Relaxed point defects in TiTaSbO6 (Cc)

Each is one defect in a periodic cell, named by the atoms that it adds and removes. Nearby atoms may have rearranged, and its site needn't be the most stable one. Unless it was free, the lattice is the bulk crystal's, which may come from another functional.

Ta in place of one O atom (O47Sb8Ta9Ti8, charge -3), loosely relaxed in r2SCAN:
72
Lattice="-8.1445 -2.4236 -5.4913 -8.461 -2.4236 5.5355 -8.3028 7.2708 0.0221" pbc="T T T"
O -11.758 0.311 -4.64
Ta -13.503 1.181 -4.582
Sb -16.501 3.353 -4.122
Ti -11.005 -1.18 -3.545
O -12.896 2.73 -3.537
O -9.252 -0.357 -3.229
O -17.617 2.003 -3.152
O -14.283 5.039 -3.154
O -14.178 0.264 -3.114
O -10.583 2.085 -2.347
O -10.501 -2.486 -2.185
O -6.977 0.375 -2.209
O -15.382 2.846 -2.204
O -11.878 4.696 -1.988
O -11.929 -0.26 -1.873
O -20.214 2.161 -1.889
Ta -13.711 -1.195 -1.79
Ta -5.294 1.198 -1.823
Ta -13.602 3.72 -1.809
Sb -8.249 -0.971 -1.438
Sb -8.331 3.786 -1.428
Sb -16.586 1.488 -1.279
Ti -19.46 3.637 -0.975
Ti -11.1 1.19 -0.87
O -12.977 2.189 -0.784
O -12.941 -2.696 -0.744
O -4.573 -0.223 -0.712
O -17.788 2.867 -0.56
Ti -11.008 6.138 -0.609
O -9.416 0.361 -0.538
O -17.765 -2.035 -0.421
O -14.426 -0.17 -0.389
O -5.952 2.221 -0.407
O -14.258 4.746 -0.408
O -22.596 2.193 -0.34
O -9.439 4.957 -0.251
O -18.783 0.204 0.424
O -7.116 -0.335 0.472
O -15.512 2.073 0.476
O -10.64 2.539 0.46
O -7.117 4.439 0.535
O -15.345 -2.67 0.63
O -10.566 -2.311 0.621
O -2.291 0.186 0.655
O -12.079 0.291 0.728
Ta -13.812 -3.683 0.875
Ta -13.853 1.253 0.908
O -20.24 2.64 0.874
O -11.969 5.078 0.937
Ta -5.356 -1.218 0.976
Sb -16.862 4.172 1.082
Sb -16.768 -1.417 1.174
Sb -8.181 1.088 1.41
Ti -11.157 -0.865 1.881
Ti -19.479 0.933 1.892
Ti -11.136 3.517 1.87
O -4.707 0.302 2.001
O -13.044 2.696 1.984
O -12.767 -2.333 2.081
O -9.592 -0.077 2.115
O -14.33 0.133 2.346
Ta -19.22 3.704 2.372
O -14.388 5.017 2.367
O -18.007 1.934 2.572
O -7.19 0.507 3.071
O -10.667 2.268 3.205
O -15.548 2.749 3.409
O -11.989 -0.244 3.567
Ta -13.833 3.603 3.672
Sb -9.092 -2.088 3.787
Ti -11.168 1.259 4.62
O -13.066 2.153 4.739

Ta in place of one O atom (O47Sb8Ta9Ti8, charge +2, atomic moments summing to 0.8 μB), loosely relaxed in r2SCAN:
72
Lattice="-8.1445 -2.4236 -5.4913 -8.461 -2.4236 5.5355 -8.3028 7.2708 0.0221" pbc="T T T"
O -11.809 0.279 -4.638
Ta -13.573 1.134 -4.576
Sb -16.463 3.427 -4.054
Ti -11.008 -1.176 -3.583
Ti -11.025 3.199 -3.634
O -12.907 2.656 -3.514
O -9.332 -0.332 -3.217
O -14.3 0.14 -3.163
O -17.633 2.033 -3.178
O -14.303 5.007 -3.169
O -7.019 0.372 -2.317
O -10.522 2.01 -2.333
O -10.496 -2.5 -2.238
O -15.402 2.849 -2.206
O -11.862 4.672 -2.011
O -11.929 -0.267 -1.875
O -20.202 2.18 -1.913
Ta -13.653 -1.141 -1.781
Ta -5.334 1.208 -1.817
Ta -13.604 3.703 -1.808
Sb -8.267 -1.001 -1.414
Sb -8.315 3.849 -1.361
Sb -16.63 1.475 -1.32
Ti -19.504 3.664 -1.01
Ti -11.106 1.236 -0.82
O -12.957 2.176 -0.769
O -12.943 -2.673 -0.736
O -4.602 -0.226 -0.716
O -17.695 -2.042 -0.464
O -17.798 2.866 -0.471
O -9.378 5.331 -0.485
Ti -11.092 6.174 -0.521
O -14.399 -0.125 -0.391
O -9.444 0.306 -0.402
O -22.646 2.244 -0.38
O -6.04 2.253 -0.447
O -14.235 4.743 -0.414
O -18.736 0.094 0.421
O -10.592 2.625 0.424
O -15.473 -2.786 0.475
O -7.121 -0.307 0.457
O -2.214 0.31 0.475
O -15.536 2.179 0.504
O -7.173 4.463 0.538
O -10.618 -2.439 0.721
O -12.02 0.311 0.802
O -20.327 2.608 0.848
Ta -13.787 -3.686 0.928
Ta -13.871 1.299 0.927
Sb -16.7 4.012 0.927
O -11.965 5.125 0.889
Ta -5.421 -1.212 0.993
Sb -16.711 -1.401 1.315
Sb -8.351 0.999 1.382
Ti -11.262 -0.961 1.883
Ti -11.148 3.536 1.869
O -4.705 0.277 2.01
O -13.022 2.728 1.965
O -12.813 -2.316 2.072
O -9.469 -0.448 2.289
O -14.306 0.133 2.33
Ta -19.142 3.472 2.261
O -14.486 5.007 2.368
O -17.988 1.861 2.5
O -7.254 0.346 3.218
O -10.677 2.21 3.168
O -15.474 2.671 3.362
O -11.967 -0.326 3.58
Ta -13.852 3.601 3.687
Sb -8.455 -1.032 4.113
Ti -11.232 1.285 4.598
O -13.048 2.143 4.754

Ta in place of one O atom (O47Sb8Ta9Ti8, charge +4, atomic moments summing to 0.8 μB), loosely relaxed in r2SCAN:
72
Lattice="-8.1445 -2.4236 -5.4913 -8.461 -2.4236 5.5355 -8.3028 7.2708 0.0221" pbc="T T T"
O -11.821 0.263 -4.657
Ta -13.57 1.091 -4.567
Sb -16.453 3.439 -4.071
Ti -11.039 -1.166 -3.56
O -12.908 2.648 -3.537
O -9.357 -0.293 -3.19
O -14.321 0.141 -3.158
O -17.642 2.042 -3.222
O -14.309 5.002 -3.155
O -7.043 0.358 -2.299
O -10.442 2.235 -2.341
O -15.39 2.784 -2.275
O -10.496 -2.456 -2.185
O -11.912 4.672 -1.976
O -11.929 -0.209 -1.92
O -20.173 2.19 -1.853
Ta -13.642 -1.169 -1.774
Ta -5.35 1.18 -1.812
Ta -13.684 3.675 -1.782
Sb -8.323 -0.969 -1.455
Sb -16.678 1.424 -1.411
Sb -8.208 3.944 -1.352
Ti -11.075 1.295 -0.915
Ti -19.385 3.706 -0.915
O -12.924 2.176 -0.796
O -12.928 -2.673 -0.711
O -4.611 -0.276 -0.71
O -17.721 -2.017 -0.452
O -17.68 2.882 -0.486
O -9.387 5.359 -0.529
O -14.366 -0.189 -0.369
O -9.442 0.364 -0.44
O -22.718 2.231 -0.394
O -6.067 2.221 -0.436
Ti -11.113 6.139 -0.396
O -14.356 4.643 -0.336
O -18.787 0.12 0.42
O -10.581 2.614 0.41
O -7.183 4.468 0.43
O -15.542 -2.776 0.478
O -7.169 -0.352 0.488
O -2.204 0.281 0.538
O -15.448 2.006 0.457
O -10.604 -2.535 0.805
O -11.966 0.269 0.756
O -20.417 2.594 0.842
Ta -13.875 -3.68 0.892
Ta -13.715 1.186 0.934
O -11.998 5.097 0.913
Ta -5.476 -1.192 0.989
Sb -16.767 -1.347 1.307
Sb -16.375 3.544 1.259
Sb -8.368 1.007 1.371
Ti -19.571 0.867 1.841
Ti -11.148 3.507 1.84
Ti -11.212 -0.999 1.9
O -4.698 0.273 2.003
O -13.013 2.714 1.966
O -12.882 -2.349 2.085
O -9.479 -0.418 2.302
O -17.845 2.374 2.256
Ta -19.414 3.509 2.324
O -14.281 0.12 2.359
O -14.438 5.017 2.395
O -7.244 0.344 3.233
O -10.673 2.219 3.173
O -15.489 2.8 3.17
O -11.957 -0.363 3.594
Ta -13.72 3.667 3.717
Sb -8.458 -0.998 4.128
Ti -11.257 1.266 4.576
O -13.086 2.119 4.73

Ta in place of one O atom (O47Sb8Ta9Ti8, charge +6, atomic moments summing to 0.7 μB), loosely relaxed in r2SCAN:
72
Lattice="-8.1445 -2.4236 -5.4913 -8.461 -2.4236 5.5355 -8.3028 7.2708 0.0221" pbc="T T T"
O -11.803 0.268 -4.662
Ta -13.555 1.102 -4.572
Sb -16.468 3.454 -4.091
Ti -11.057 3.206 -3.698
Ti -11.031 -1.18 -3.58
O -12.863 2.665 -3.546
O -9.341 -0.322 -3.2
O -17.675 2.067 -3.224
O -14.25 5.02 -3.164
O -14.262 0.164 -3.133
O -10.367 2.198 -2.375
O -7.031 0.324 -2.288
O -15.4 2.793 -2.269
O -10.501 -2.497 -2.209
O -11.881 4.644 -1.954
O -11.89 -0.222 -1.915
O -20.197 2.133 -1.918
Ta -13.607 -1.177 -1.797
Ta -5.378 1.142 -1.79
Ta -13.7 3.668 -1.78
Sb -8.351 -0.992 -1.458
Sb -16.698 1.421 -1.449
Sb -8.249 3.899 -1.288
Ti -19.464 3.577 -1.064
Ti -11.075 1.3 -0.93
O -12.938 2.16 -0.805
O -12.845 -2.696 -0.676
O -4.601 -0.292 -0.695
O -17.724 2.899 -0.476
O -9.388 5.357 -0.506
O -17.708 -1.992 -0.445
O -14.332 -0.223 -0.364
O -9.442 0.377 -0.44
O -22.664 2.187 -0.383
O -6.06 2.212 -0.425
O -14.35 4.64 -0.338
Ti -11.134 6.091 -0.349
O -18.747 0.126 0.404
O -10.558 2.628 0.379
O -7.188 4.446 0.45
O -15.527 -2.76 0.458
O -7.191 -0.36 0.484
O -2.198 0.256 0.523
O -15.532 1.957 0.463
O -11.94 0.353 0.728
Ta -13.934 -3.71 0.813
Ta -13.8 1.19 0.893
O -20.318 2.613 0.898
O -12.029 5.075 0.929
Ta -5.528 -1.207 1.003
Sb -16.517 3.524 1.198
O -10.348 -2.358 1.286
Sb -16.769 -1.351 1.314
Sb -8.321 1.095 1.286
Ti -11.162 3.494 1.824
Ti -11.223 -0.76 1.917
O -13.051 2.701 1.94
O -4.69 0.258 2.002
O -12.8 -2.373 2.117
O -18.003 2.371 2.23
O -9.518 -0.158 2.34
O -14.195 0.079 2.346
Ta -19.537 3.585 2.343
O -14.457 5.025 2.432
O -7.203 0.373 3.204
O -10.713 2.223 3.164
O -15.543 2.737 3.199
O -11.911 -0.394 3.617
Ta -13.813 3.569 3.638
Sb -8.46 -0.921 4.052
Ti -11.257 1.271 4.579
O -13.079 2.106 4.718

Ta in place of one O atom (O47Sb8Ta9Ti8, charge -2, atomic moments summing to 0.9 μB), loosely relaxed in r2SCAN:
72
Lattice="-8.1445 -2.4236 -5.4913 -8.461 -2.4236 5.5355 -8.3028 7.2708 0.0221" pbc="T T T"
O -11.754 0.302 -4.646
Ta -13.502 1.187 -4.581
Sb -16.483 3.37 -4.088
Ti -11.005 -1.172 -3.547
O -12.874 2.738 -3.537
O -9.263 -0.354 -3.232
O -14.285 5.038 -3.153
O -14.173 0.264 -3.113
O -17.615 2.007 -3.145
O -10.574 2.092 -2.355
O -10.501 -2.503 -2.201
O -6.978 0.386 -2.209
O -15.379 2.842 -2.194
O -11.873 4.725 -1.98
O -11.915 -0.264 -1.884
O -20.213 2.161 -1.891
Ta -13.706 -1.186 -1.79
Ta -5.291 1.205 -1.822
Ta -13.596 3.728 -1.811
Sb -8.253 -0.956 -1.441
Sb -8.348 3.794 -1.397
Sb -16.588 1.465 -1.303
Ti -19.488 3.638 -0.997
Ti -11.102 1.204 -0.878
O -12.98 2.197 -0.786
O -12.935 -2.693 -0.742
O -4.584 -0.221 -0.695
O -17.784 2.86 -0.553
O -9.429 0.361 -0.523
Ti -11.065 6.117 -0.55
O -17.767 -2.041 -0.425
O -14.429 -0.145 -0.397
O -5.951 2.232 -0.409
O -14.252 4.744 -0.405
O -22.587 2.19 -0.33
O -9.418 5.032 -0.249
O -18.774 0.198 0.416
O -10.635 2.57 0.443
O -7.131 -0.341 0.475
O -15.542 2.103 0.494
O -15.335 -2.662 0.629
O -10.572 -2.317 0.601
O -2.263 0.171 0.647
O -7.114 4.447 0.554
O -12.078 0.314 0.728
Ta -13.813 -3.682 0.879
Ta -13.861 1.262 0.909
O -20.22 2.647 0.883
Ta -5.394 -1.219 1.001
Sb -16.856 4.052 0.979
O -11.997 5.071 0.953
Sb -16.766 -1.415 1.17
Sb -8.192 1.078 1.427
Ti -11.149 -0.867 1.843
Ti -19.46 0.933 1.875
Ti -11.137 3.509 1.875
O -4.699 0.294 2.003
O -13.045 2.701 1.983
O -12.754 -2.338 2.088
O -9.541 -0.158 2.141
O -14.324 0.135 2.339
Ta -19.197 3.732 2.358
O -14.427 5.014 2.387
O -18.005 1.948 2.578
O -7.176 0.497 3.076
O -10.658 2.253 3.188
O -15.54 2.723 3.418
O -11.98 -0.25 3.551
Ta -13.849 3.59 3.679
Sb -9.157 -2.076 3.785
Ti -11.17 1.244 4.61
O -13.054 2.153 4.741

Ta in place of one Sb atom (O48Sb7Ta9Ti8, charge +2), loosely relaxed in r2SCAN:
72
Lattice="-8.1445 -2.4236 -5.4913 -8.461 -2.4236 5.5355 -8.3028 7.2708 0.0221" pbc="T T T"
O -11.827 0.25 -4.662
Ta -13.548 1.149 -4.55
Sb -16.466 3.367 -4.028
Ti -11.047 -1.241 -3.573
O -12.86 2.675 -3.528
O -14.328 4.953 -3.262
O -9.372 -0.355 -3.169
O -14.332 0.153 -3.159
O -17.655 1.994 -3.139
O -7.076 0.363 -2.341
O -10.52 2.278 -2.302
O -15.406 2.786 -2.255
O -10.543 -2.518 -2.196
O -11.886 4.67 -1.955
O -11.937 -0.236 -1.895
O -20.26 2.208 -1.888
Ta -13.639 -1.155 -1.811
Ta -5.291 1.228 -1.821
Ta -13.56 3.727 -1.837
Sb -8.28 -0.994 -1.389
Sb -16.632 1.43 -1.358
Sb -8.269 3.853 -1.4
Ti -11.099 1.318 -0.91
O -12.968 -2.674 -0.756
O -4.543 -0.274 -0.82
O -12.953 2.166 -0.775
Ti -19.421 3.716 -0.846
Ti -10.92 6.175 -0.758
O -23.047 2.502 -0.667
O -17.772 -2.16 -0.478
O -14.341 4.727 -0.47
O -14.369 -0.184 -0.38
O -9.431 0.374 -0.433
O -6.024 2.228 -0.428
O -17.758 2.811 -0.419
O -9.482 5.055 -0.344
O -7.133 -0.34 0.414
O -15.627 -2.862 0.469
O -18.889 0.132 0.481
O -15.498 2.07 0.522
O -10.626 2.56 0.484
O -7.15 4.48 0.455
O -10.646 -2.362 0.634
O -2.315 0.116 0.586
O -11.967 0.263 0.823
O -20.457 2.566 0.764
O -11.932 5.117 0.825
Ta -13.741 -3.664 0.906
Ta -5.362 -1.24 0.883
Ta -13.788 1.229 0.932
Sb -8.368 0.959 1.341
Sb -16.691 -1.436 1.437
Sb -16.732 3.462 1.392
Ti -11.23 -1.098 1.785
Ti -11.189 3.562 1.849
Ti -19.475 1.125 1.874
O -12.978 -2.216 1.985
O -4.739 0.282 1.97
O -13.064 2.731 1.989
O -14.443 4.983 2.24
O -9.429 -0.454 2.331
O -17.86 2.086 2.332
O -14.367 0.168 2.356
O -7.234 0.217 3.244
O -10.733 2.24 3.227
O -15.586 2.81 3.229
O -11.994 -0.351 3.565
Ta -13.827 3.742 3.686
O -9.732 -2.404 3.805
Ta -8.469 -0.966 4.169
Ti -11.301 1.317 4.624
O -13.143 2.188 4.731

Ta in place of one Sb atom (O48Sb7Ta9Ti8, charge +1, atomic moments summing to 0.9 μB), loosely relaxed in r2SCAN:
72
Lattice="-8.1445 -2.4236 -5.4913 -8.461 -2.4236 5.5355 -8.3028 7.2708 0.0221" pbc="T T T"
O -11.826 0.271 -4.672
Ta -13.544 1.147 -4.555
Sb -16.512 3.351 -4.092
Ti -11.035 -1.261 -3.587
O -12.869 2.67 -3.529
O -14.331 4.965 -3.255
O -9.363 -0.348 -3.164
O -14.327 0.154 -3.158
O -17.669 1.993 -3.14
O -7.086 0.372 -2.332
O -10.517 2.27 -2.298
O -15.417 2.778 -2.27
O -10.538 -2.521 -2.182
O -11.911 4.618 -1.972
O -11.936 -0.231 -1.89
O -20.262 2.21 -1.885
Ta -13.629 -1.153 -1.815
Ta -5.292 1.225 -1.819
Ta -13.586 3.715 -1.841
Sb -8.281 -0.997 -1.389
Sb -16.63 1.438 -1.37
Sb -8.263 3.837 -1.404
Ti -11.104 1.312 -0.906
O -12.96 -2.668 -0.75
O -4.605 -0.276 -0.82
O -12.959 2.153 -0.775
Ti -19.422 3.711 -0.841
Ti -10.924 6.187 -0.809
O -23.03 2.513 -0.659
O -17.763 -2.127 -0.473
O -14.358 4.71 -0.463
O -14.372 -0.189 -0.381
O -9.434 0.368 -0.432
O -6.027 2.224 -0.425
O -17.754 2.81 -0.416
O -9.441 5.029 -0.349
O -7.146 -0.354 0.418
O -7.141 4.473 0.446
O -15.619 -2.846 0.485
O -18.896 0.144 0.489
O -15.501 2.063 0.524
O -10.627 2.548 0.486
O -2.317 0.152 0.569
O -10.64 -2.377 0.662
O -11.969 0.254 0.831
O -20.457 2.568 0.77
O -11.953 5.093 0.83
Ta -13.743 -3.659 0.913
Ta -5.347 -1.25 0.878
Ta -13.788 1.222 0.93
Sb -8.356 0.963 1.333
Sb -16.692 -1.426 1.447
Sb -16.729 3.465 1.398
Ti -11.217 -1.101 1.806
Ti -11.201 3.557 1.845
Ti -19.489 1.133 1.894
O -12.995 -2.206 1.982
O -4.737 0.276 1.972
O -13.069 2.725 1.989
O -14.453 4.983 2.243
O -9.434 -0.417 2.332
O -17.866 2.097 2.339
O -14.37 0.168 2.354
O -7.211 0.231 3.22
O -10.746 2.247 3.23
O -15.578 2.804 3.224
O -11.989 -0.358 3.577
Ta -13.835 3.746 3.683
O -9.597 -2.386 3.811
Ta -8.447 -0.938 4.174
Ti -11.294 1.322 4.64
O -13.149 2.195 4.73

Sb in place of one O atom (O47Sb9Ta8Ti8, charge +1), loosely relaxed in r2SCAN:
72
Lattice="-8.1445 -2.4236 -5.4913 -8.461 -2.4236 5.5355 -8.3028 7.2708 0.0221" pbc="T T T"
O -11.98 0.138 -4.813
Ta -13.561 1.204 -4.572
Sb -16.565 3.492 -4.224
Ti -10.972 -1.208 -3.66
O -9.648 -0.049 -3.59
O -12.961 2.775 -3.566
O -17.659 2.128 -3.219
O -14.274 0.238 -3.123
O -14.324 5.316 -3.078
Sb -7.114 -0.371 -2.321
O -10.613 2.272 -2.266
O -15.422 2.946 -2.254
O -10.29 -2.411 -2.086
O -11.908 -0.236 -1.903
O -20.217 2.193 -1.892
O -11.925 4.625 -1.929
Ta -13.63 -1.126 -1.828
Ta -13.603 3.675 -1.748
Ta -5.097 1.432 -1.615
Sb -16.595 1.495 -1.469
Sb -8.3 3.77 -1.313
Ti -11.084 1.232 -0.862
Ti -19.455 3.571 -0.897
Ti -11.076 6.159 -0.861
O -12.933 -2.711 -0.821
O -12.982 2.162 -0.766
O -4.542 -0.186 -0.67
O -17.694 -2.027 -0.643
Sb -8.88 -1.682 -0.648
O -9.457 0.273 -0.478
O -9.412 5.221 -0.481
O -6.236 2.243 -0.397
O -17.773 2.761 -0.427
O -14.318 4.711 -0.375
O -14.311 -0.216 -0.334
O -22.586 2.148 -0.284
O -15.423 -2.814 0.265
O -10.572 2.591 0.437
O -10.691 -2.247 0.452
O -18.959 0.113 0.525
O -2.194 0.071 0.538
O -15.457 2.04 0.526
O -7.212 4.45 0.463
O -7.087 -0.339 0.62
O -20.245 2.726 0.839
Ta -13.628 -3.595 0.858
O -11.962 0.296 0.856
O -11.967 5.085 0.859
Ta -5.397 -1.239 0.993
Ta -13.711 1.14 1.01
Sb -16.687 -1.324 1.1
Sb -8.337 1.006 1.357
Sb -16.654 3.32 1.492
Ti -11.175 3.58 1.789
Ti -11.199 -1.257 1.895
O -13.031 -2.095 2
O -4.68 0.237 2.046
Ti -19.482 1.111 1.95
O -13.005 2.708 1.984
O -9.43 -0.466 2.17
O -17.8 1.931 2.351
O -14.454 5.004 2.413
O -14.357 0.192 2.486
O -10.695 -2.56 3.247
O -7.268 0.453 3.185
O -10.624 2.377 3.226
O -15.555 2.728 3.298
O -11.878 -0.178 3.529
Ta -13.817 3.644 3.713
Sb -8.403 -1.02 4.009
Ti -11.198 1.371 4.579
O -13.123 2.092 4.688

Sb in place of one O atom (O47Sb9Ta8Ti8, charge +3), loosely relaxed in r2SCAN:
72
Lattice="-8.1445 -2.4236 -5.4913 -8.461 -2.4236 5.5355 -8.3028 7.2708 0.0221" pbc="T T T"
O -11.866 0.233 -4.692
Ta -13.55 1.176 -4.578
Sb -16.547 3.497 -4.205
Ti -10.93 -1.181 -3.648
O -12.93 2.764 -3.55
O -9.394 -0.211 -3.412
O -17.662 2.123 -3.223
O -14.243 5.145 -3.163
O -14.286 0.223 -3.144
O -10.595 2.25 -2.286
O -15.394 2.933 -2.226
O -10.383 -2.427 -2.061
O -20.252 2.196 -1.968
Sb -6.919 -0.809 -1.939
O -11.912 -0.229 -1.89
O -11.868 4.612 -1.948
Ta -13.639 -1.108 -1.825
Ta -13.535 3.617 -1.827
Ta -5.125 1.412 -1.74
Sb -16.6 1.511 -1.465
Sb -8.308 3.773 -1.275
Ti -11.087 1.24 -0.87
Ti -19.54 3.46 -0.856
Ti -11.058 6.175 -0.881
O -12.976 -2.714 -0.828
O -4.515 -0.147 -0.703
O -12.977 2.178 -0.735
O -14.332 4.994 -0.654
O -17.682 -1.958 -0.611
Sb -9.126 -1.752 -0.619
O -9.402 5.247 -0.467
O -14.349 -0.189 -0.361
O -9.502 0.248 -0.436
O -22.65 2.251 -0.388
O -6.128 2.273 -0.429
O -17.799 2.782 -0.436
O -7.022 -0.276 0.419
O -10.557 2.586 0.432
O -10.785 -2.25 0.481
O -18.817 0.096 0.548
O -15.46 2.093 0.519
O -7.182 4.475 0.473
O -15.46 -2.724 0.576
O -2.225 0.094 0.558
Ta -13.718 -3.547 0.827
O -20.275 2.688 0.798
O -12.016 5.055 0.791
O -11.986 0.297 0.881
Ta -5.334 -1.194 1.004
Ta -13.737 1.147 0.998
Sb -16.87 -1.275 1.113
Sb -8.322 0.981 1.286
Sb -16.651 3.339 1.526
Ti -11.165 3.57 1.779
Ti -11.229 -1.226 1.909
O -13.017 -2.11 2.019
O -4.646 0.255 2.034
Ti -19.452 1.14 1.953
O -13.018 2.685 1.993
O -9.404 -0.485 2.181
O -14.491 4.96 2.285
O -14.444 0.136 2.428
O -17.788 1.924 2.375
O -7.232 0.392 3.162
O -10.641 2.38 3.216
O -10.646 -2.508 3.272
O -15.553 2.704 3.297
O -11.91 -0.161 3.574
Ta -13.858 3.649 3.678
Sb -8.462 -0.995 3.979
Ti -11.237 1.427 4.58
O -13.083 2.177 4.734

Sb in place of one O atom (O47Sb9Ta8Ti8, charge +5), loosely relaxed in r2SCAN:
72
Lattice="-8.1445 -2.4236 -5.4913 -8.461 -2.4236 5.5355 -8.3028 7.2708 0.0221" pbc="T T T"
O -11.823 0.292 -4.686
Ta -13.601 1.155 -4.59
Sb -16.552 3.443 -4.228
Ti -11.113 -1.243 -3.845
O -12.919 2.768 -3.578
O -9.431 -0.472 -3.216
O -17.646 2.083 -3.232
O -14.224 0.241 -3.087
O -14.265 5.186 -3.042
O -10.609 -2.612 -2.307
O -10.563 2.284 -2.296
O -15.394 2.885 -2.281
O -20.237 2.151 -1.899
Ta -13.575 3.54 -1.873
O -11.903 4.579 -1.933
O -11.841 -0.28 -1.814
Ta -13.602 -1.089 -1.743
Sb -6.691 -0.847 -1.574
Sb -16.616 1.474 -1.465
Sb -8.332 3.807 -1.396
Sb -9.425 -1.417 -1.276
Ti -11.078 6.112 -1.022
O -4.726 -0.26 -0.862
O -12.969 -2.714 -0.763
Ti -11.099 1.339 -0.846
Ti -19.527 3.443 -0.842
O -12.988 2.142 -0.738
O -9.483 0.392 -0.451
O -17.746 2.839 -0.473
O -14.364 4.813 -0.499
O -9.426 5.258 -0.517
O -17.682 -1.972 -0.442
O -6.038 2.2 -0.409
O -14.353 -0.205 -0.301
O -22.62 2.204 -0.279
O -10.519 -2.114 0.273
O -2.383 0.183 0.307
O -10.575 2.62 0.442
O -7.185 4.458 0.447
O -7.045 -0.4 0.511
O -18.792 0.192 0.545
O -15.458 2.073 0.511
O -15.493 -2.788 0.567
O -11.973 5.084 0.826
Ta -13.708 -3.581 0.888
O -11.979 0.288 0.905
O -20.233 2.777 0.868
Ta -13.744 1.191 1.005
Ta -5.306 -1.281 1.11
Sb -16.858 -1.454 1.327
Sb -8.268 0.978 1.341
Sb -16.668 3.4 1.392
Ti -11.092 -1.203 1.79
Ti -11.16 3.567 1.828
O -13.083 -2.047 2.018
O -4.71 0.306 1.986
Ti -19.443 1.169 1.953
O -13.023 2.711 2.01
O -9.429 -0.409 2.258
O -17.793 2.026 2.336
O -14.46 5.016 2.442
O -14.452 0.208 2.469
O -10.734 -2.587 3.084
O -7.218 0.413 3.218
O -10.592 2.376 3.241
O -15.569 2.77 3.266
O -11.812 -0.145 3.603
Ta -13.465 -0.91 3.689
Ta -13.874 3.608 3.749
Sb -8.416 -0.962 4.086
Ti -11.179 1.481 4.651
O -13.067 2.135 4.737

Sb in place of one O atom (O47Sb9Ta8Ti8, charge -1), loosely relaxed in r2SCAN:
72
Lattice="-8.1445 -2.4236 -5.4913 -8.461 -2.4236 5.5355 -8.3028 7.2708 0.0221" pbc="T T T"
O -12.024 0.053 -4.925
Ta -13.571 1.166 -4.532
Sb -16.502 3.461 -4.121
O -9.699 -0.018 -3.652
Ti -10.978 -1.232 -3.637
O -12.783 2.582 -3.493
O -14.157 4.7 -3.329
O -17.646 2.084 -3.191
O -14.294 0.2 -3.108
Sb -7.092 -0.13 -2.444
O -10.504 2.319 -2.229
O -15.427 2.84 -2.203
O -10.319 -2.385 -2.077
O -11.934 -0.222 -1.941
O -20.226 2.231 -1.87
O -11.892 4.61 -1.89
Ta -13.633 -1.177 -1.782
Ta -13.582 3.657 -1.789
Ta -5.091 1.474 -1.543
Sb -16.631 1.443 -1.408
Sb -8.312 3.813 -1.359
Ti -11.093 1.269 -0.91
Sb -8.774 -1.599 -0.835
O -12.952 2.114 -0.754
Ti -19.516 3.603 -0.76
Ti -11.042 6.168 -0.844
O -12.955 -2.687 -0.716
O -17.741 -2.014 -0.682
O -4.541 -0.181 -0.675
O -9.515 0.265 -0.424
O -22.634 2.278 -0.375
O -6.287 2.278 -0.37
O -17.783 2.753 -0.398
O -14.302 4.734 -0.443
O -9.391 5.231 -0.444
O -14.33 -0.214 -0.329
O -15.512 -2.756 0.211
O -10.609 -2.28 0.49
O -18.954 0.105 0.534
O -2.207 0.078 0.543
O -15.451 2.047 0.531
O -10.583 2.589 0.46
O -7.154 4.507 0.508
O -7.107 -0.359 0.589
O -11.966 0.265 0.854
O -20.265 2.719 0.894
O -11.969 5.091 0.86
Ta -13.859 -3.557 1.042
Ta -5.397 -1.24 0.96
Ta -13.685 1.153 1.004
Sb -16.778 -1.216 1.071
Sb -8.355 0.999 1.321
Sb -16.656 3.357 1.445
Ti -11.179 3.586 1.802
Ti -11.198 -1.262 1.874
Ti -19.504 1.175 1.903
O -12.932 -2.104 2.016
O -12.999 2.72 1.982
O -4.694 0.218 2.056
O -9.432 -0.438 2.187
O -17.784 1.962 2.341
O -14.455 4.979 2.349
O -14.3 0.224 2.507
O -7.253 0.434 3.164
O -10.653 2.393 3.239
O -10.656 -2.551 3.277
O -15.557 2.771 3.293
O -11.876 -0.153 3.498
Ta -13.814 3.691 3.736
Sb -8.427 -1.01 4.001
Ti -11.238 1.363 4.568
O -13.142 2.125 4.712
